Relaxed structures: P63/mmc C(0001) on Fm-3m TaN(100)

15 cells of C(0001) on 8 of TaN(100), with [25-70] along [001]; the film is strained by +1.1% and −2.7% in the plane and +0.1% along its normal. The learned potential PET-MAD placed the film on the substrate, for up to three pairs of terminations. DFT then relaxed up to 6 Å on each side of the interface, with the rest of the substrate held and the rest of the film rigid, and the same atoms of each slab alone.

The interface (C120N48Ta48), relaxed in r2SCAN+rVV10:
216
Lattice="6.2063 6.2063 0 -6.2063 6.2063 0 0 0 38.4" pbc="T T F"
N -0.277 3.003 6.723
N 2.826 3.003 6.723
N -3.381 6.106 6.723
N -0.277 6.106 6.723
N 2.826 6.106 6.723
N 5.929 6.106 6.723
N -0.277 9.209 6.723
N 2.826 9.209 6.723
Ta 1.272 1.448 7.084
Ta -1.831 4.551 7.084
Ta 1.272 4.551 7.084
Ta 4.376 4.551 7.084
Ta -1.831 7.654 7.084
Ta 1.272 7.654 7.084
Ta 4.376 7.654 7.084
Ta 1.272 10.757 7.084
Ta -0.238 3.025 9.009
Ta 2.865 3.025 9.009
Ta -3.341 6.128 9.009
Ta -0.238 6.128 9.009
Ta 2.865 6.128 9.009
Ta 5.969 6.128 9.009
Ta -0.238 9.231 9.009
Ta 2.865 9.231 9.009
N 1.314 1.476 9.26
N -1.789 4.58 9.26
N 1.314 4.58 9.26
N 4.418 4.579 9.26
N -1.789 7.683 9.26
N 1.314 7.683 9.26
N 4.418 7.683 9.26
N 1.314 10.786 9.26
N -0.301 3.011 11.264
N 2.802 3.011 11.264
N -3.404 6.114 11.264
N -0.301 6.114 11.264
N 2.802 6.114 11.264
N 5.905 6.114 11.264
N -0.301 9.217 11.264
N 2.802 9.217 11.264
Ta 1.259 1.462 11.475
Ta -1.844 4.565 11.475
Ta 1.259 4.565 11.475
Ta 4.362 4.565 11.475
Ta -1.844 7.668 11.475
Ta 1.259 7.668 11.475
Ta 4.362 7.668 11.475
Ta 1.259 10.771 11.475
Ta -0.017 6.062 13.443
Ta -3.122 9.162 13.442
Ta 3.083 9.166 13.443
Ta -0.017 12.265 13.441
Ta -0.052 3.098 13.456
Ta -3.16 6.202 13.455
Ta 3.049 6.2 13.455
Ta -0.053 9.305 13.454
N 1.449 1.488 13.697
N -1.649 4.592 13.689
N 1.568 4.567 13.711
N 4.555 4.59 13.694
N -1.534 7.669 13.711
N 1.454 7.695 13.694
N 4.671 7.67 13.706
N 1.567 10.772 13.717
N -0.154 3.118 15.715
N -0.027 6.048 15.712
N -3.252 6.225 15.699
N 2.954 6.218 15.711
N -3.143 9.144 15.704
N 3.073 9.155 15.715
N -0.141 9.323 15.7
N -0.041 12.249 15.704
Ta 1.361 1.529 15.935
Ta 1.546 4.52 15.922
Ta -1.741 4.647 15.916
Ta 4.468 4.633 15.925
Ta -1.554 7.629 15.92
Ta 4.652 7.623 15.912
Ta 1.37 7.745 15.924
Ta 1.544 10.736 15.931
Ta -3.14 6.099 17.845
Ta -0.056 9.213 17.848
Ta -0.012 2.986 17.867
Ta 3.038 3.064 17.851
Ta 3.074 6.093 17.86
Ta -0.103 6.176 17.864
Ta 6.149 6.162 17.864
Ta 3.006 9.27 17.87
N -1.58 4.555 18.125
N 4.567 7.711 18.122
N 1.461 4.608 18.154
N -4.675 7.668 18.176
N -1.647 7.707 18.159
N 1.511 7.662 18.152
N -1.581 10.774 18.157
N 1.465 10.806 18.182
C -0.079 0.246 21.03
C -0.765 1.488 21.026
C -0.08 2.731 21.017
C -2.148 3.974 21.043
C -0.765 3.973 21.031
C -0.761 6.455 21.032
C 3.378 6.451 21.035
C 4.061 7.695 21.038
C -0.76 8.936 21.047
C 3.377 8.938 21.028
C -0.761 11.417 21.048
C 1.309 2.733 21.088
C 1.988 3.974 21.104
C 3.376 3.968 21.077
C -4.218 5.217 21.111
C -2.832 5.216 21.069
C -0.079 5.213 21.051
C 1.307 5.216 21.099
C 4.061 5.209 21.055
C -4.897 6.457 21.097
C -2.15 6.456 21.058
C 1.987 6.458 21.085
C -4.218 7.698 21.12
C -2.833 7.695 21.1
C -0.076 7.695 21.07
C 1.307 7.699 21.103
C -2.149 8.934 21.068
C 1.987 8.941 21.085
C -0.078 10.176 21.07
C 1.307 10.182 21.108
C 0.013 0.251 24.358
C 0.689 1.493 24.359
C -1.381 2.734 24.353
C 0.01 2.734 24.356
C -3.447 3.973 24.36
C -2.057 3.976 24.356
C 0.689 3.974 24.358
C 2.08 3.975 24.362
C -4.124 5.214 24.363
C -1.378 5.216 24.357
C 0.013 5.216 24.358
C 2.76 5.215 24.36
C 4.151 5.216 24.359
C -3.447 6.456 24.364
C -2.055 6.458 24.361
C 0.69 6.458 24.36
C 2.081 6.457 24.358
C 4.828 6.458 24.355
C -4.126 7.697 24.365
C -1.378 7.7 24.36
C 0.013 7.699 24.361
C 2.759 7.698 24.357
C 4.149 7.698 24.354
C -3.449 8.939 24.365
C -2.057 8.941 24.363
C 0.689 8.941 24.361
C 2.079 8.939 24.359
C -1.378 10.181 24.36
C 0.013 10.183 24.361
C 0.691 11.423 24.361
C -0.083 0.254 27.664
C -0.764 1.495 27.664
C -0.083 2.737 27.664
C 1.305 2.737 27.664
C -2.151 3.978 27.664
C -0.764 3.978 27.664
C 1.986 3.978 27.664
C 3.373 3.978 27.664
C -4.22 5.219 27.664
C -2.833 5.219 27.664
C -0.083 5.219 27.664
C 1.305 5.219 27.664
C 4.055 5.219 27.664
C -4.902 6.46 27.664
C -2.151 6.46 27.664
C -0.764 6.46 27.664
C 1.986 6.46 27.664
C 3.373 6.46 27.664
C -4.22 7.702 27.664
C -2.833 7.702 27.664
C -0.083 7.702 27.664
C 1.305 7.702 27.664
C 4.055 7.702 27.664
C -2.151 8.943 27.664
C -0.764 8.943 27.664
C 1.986 8.943 27.664
C 3.373 8.943 27.664
C -0.083 10.184 27.664
C 1.305 10.184 27.664
C -0.764 11.425 27.664
C -0.156 0.236 31.196
C 0.525 1.477 31.195
C -1.544 2.718 31.195
C -0.156 2.718 31.196
C 2.594 2.718 31.195
C -3.612 3.959 31.195
C -2.225 3.959 31.196
C 0.525 3.959 31.195
C 1.913 3.959 31.196
C -4.294 5.201 31.196
C -1.544 5.201 31.195
C -0.156 5.201 31.196
C 2.594 5.201 31.195
C 3.981 5.201 31.196
C -3.612 6.442 31.195
C -2.225 6.442 31.196
C 0.525 6.442 31.195
C 1.913 6.442 31.196
C 4.663 6.442 31.195
C -4.294 7.683 31.196
C -1.544 7.683 31.195
C -0.156 7.683 31.196
C 2.594 7.683 31.195
C 3.981 7.683 31.196
C -2.225 8.925 31.196
C 0.525 8.925 31.195
C 1.913 8.925 31.196
C -1.544 10.166 31.195
C -0.156 10.166 31.196
C 0.525 11.407 31.195

The strained slab of P63/mmc C(0001) alone (C120), relaxed in r2SCAN+rVV10:
120
Lattice="6.2063 6.2063 0 -6.2063 6.2063 0 0 0 24" pbc="T T F"
C -0.006 0.227 7.014
C -0.681 1.469 7.007
C -0.001 2.708 7.013
C 1.392 2.708 7.009
C -0.679 3.95 7.01
C 3.457 3.947 7.011
C -2.072 3.95 7.011
C 2.066 3.95 7.011
C -4.14 5.189 7.013
C -2.75 5.19 7.009
C -0.004 5.194 7.011
C 1.388 5.189 7.01
C 4.132 5.19 7.011
C -4.817 6.431 7.006
C -2.076 6.431 7.013
C -0.683 6.434 7.011
C 2.063 6.43 7.011
C 3.454 6.431 7.01
C -4.14 7.672 7.014
C -2.749 7.674 7.011
C -0.004 7.675 7.012
C 1.389 7.671 7.009
C 4.133 7.671 7.012
C -2.07 8.914 7.01
C -0.678 8.917 7.009
C 2.068 8.911 7.011
C 3.459 8.914 7.011
C -0.001 10.158 7.013
C 1.393 10.153 7.009
C -0.682 11.397 7.009
C 0.145 0.234 10.366
C 0.826 1.475 10.362
C -1.248 2.717 10.363
C 0.144 2.715 10.365
C -3.315 3.955 10.363
C -1.923 3.958 10.365
C 0.824 3.957 10.364
C 2.215 3.955 10.365
C -3.99 5.196 10.366
C -1.247 5.199 10.363
C 0.145 5.198 10.363
C 2.892 5.195 10.362
C 4.283 5.2 10.363
C -3.314 6.438 10.363
C -1.923 6.44 10.364
C 0.826 6.439 10.363
C 2.217 6.437 10.366
C 4.959 6.441 10.364
C -3.989 7.679 10.363
C -1.248 7.682 10.363
C 0.145 7.68 10.366
C 2.893 7.678 10.363
C 4.284 7.682 10.364
C -3.315 8.92 10.364
C -1.925 8.922 10.365
C 0.825 8.923 10.363
C 2.217 8.919 10.363
C -1.25 10.164 10.364
C 0.142 10.164 10.364
C 0.825 11.405 10.363
C 0.123 0.246 13.732
C -0.558 1.488 13.733
C -2.627 2.729 13.733
C 0.123 2.729 13.732
C 1.51 2.729 13.733
C -1.946 3.97 13.732
C -0.558 3.97 13.733
C 2.192 3.97 13.732
C 3.579 3.97 13.733
C -4.014 5.211 13.732
C -2.627 5.211 13.733
C 0.123 5.211 13.732
C 1.51 5.211 13.733
C 4.261 5.211 13.732
C -4.696 6.453 13.733
C -1.946 6.453 13.732
C -0.558 6.453 13.733
C 2.192 6.453 13.732
C 3.579 6.453 13.733
C -4.014 7.694 13.732
C -2.627 7.694 13.733
C 0.123 7.694 13.732
C 1.51 7.694 13.733
C 4.261 7.694 13.732
C -1.946 8.935 13.732
C -0.558 8.935 13.733
C 2.192 8.935 13.732
C 0.123 10.176 13.732
C 1.51 10.176 13.733
C -0.558 11.418 13.733
C 0.05 0.228 17.265
C 0.731 1.469 17.264
C -1.338 2.711 17.264
C 0.05 2.711 17.265
C -3.407 3.952 17.264
C -2.019 3.952 17.265
C 0.731 3.952 17.264
C 2.118 3.952 17.265
C -4.088 5.193 17.265
C -1.338 5.193 17.264
C 0.05 5.193 17.265
C 2.8 5.193 17.264
C 4.187 5.193 17.265
C -3.407 6.434 17.264
C -2.019 6.434 17.265
C 0.731 6.434 17.264
C 2.118 6.434 17.265
C 4.869 6.434 17.264
C -4.088 7.675 17.265
C -1.338 7.675 17.264
C 0.05 7.676 17.265
C 2.8 7.676 17.264
C 4.187 7.676 17.265
C -3.407 8.917 17.264
C -2.019 8.917 17.265
C 0.731 8.917 17.264
C 2.118 8.917 17.265
C -1.338 10.158 17.264
C 0.05 10.158 17.265
C 0.731 11.399 17.264
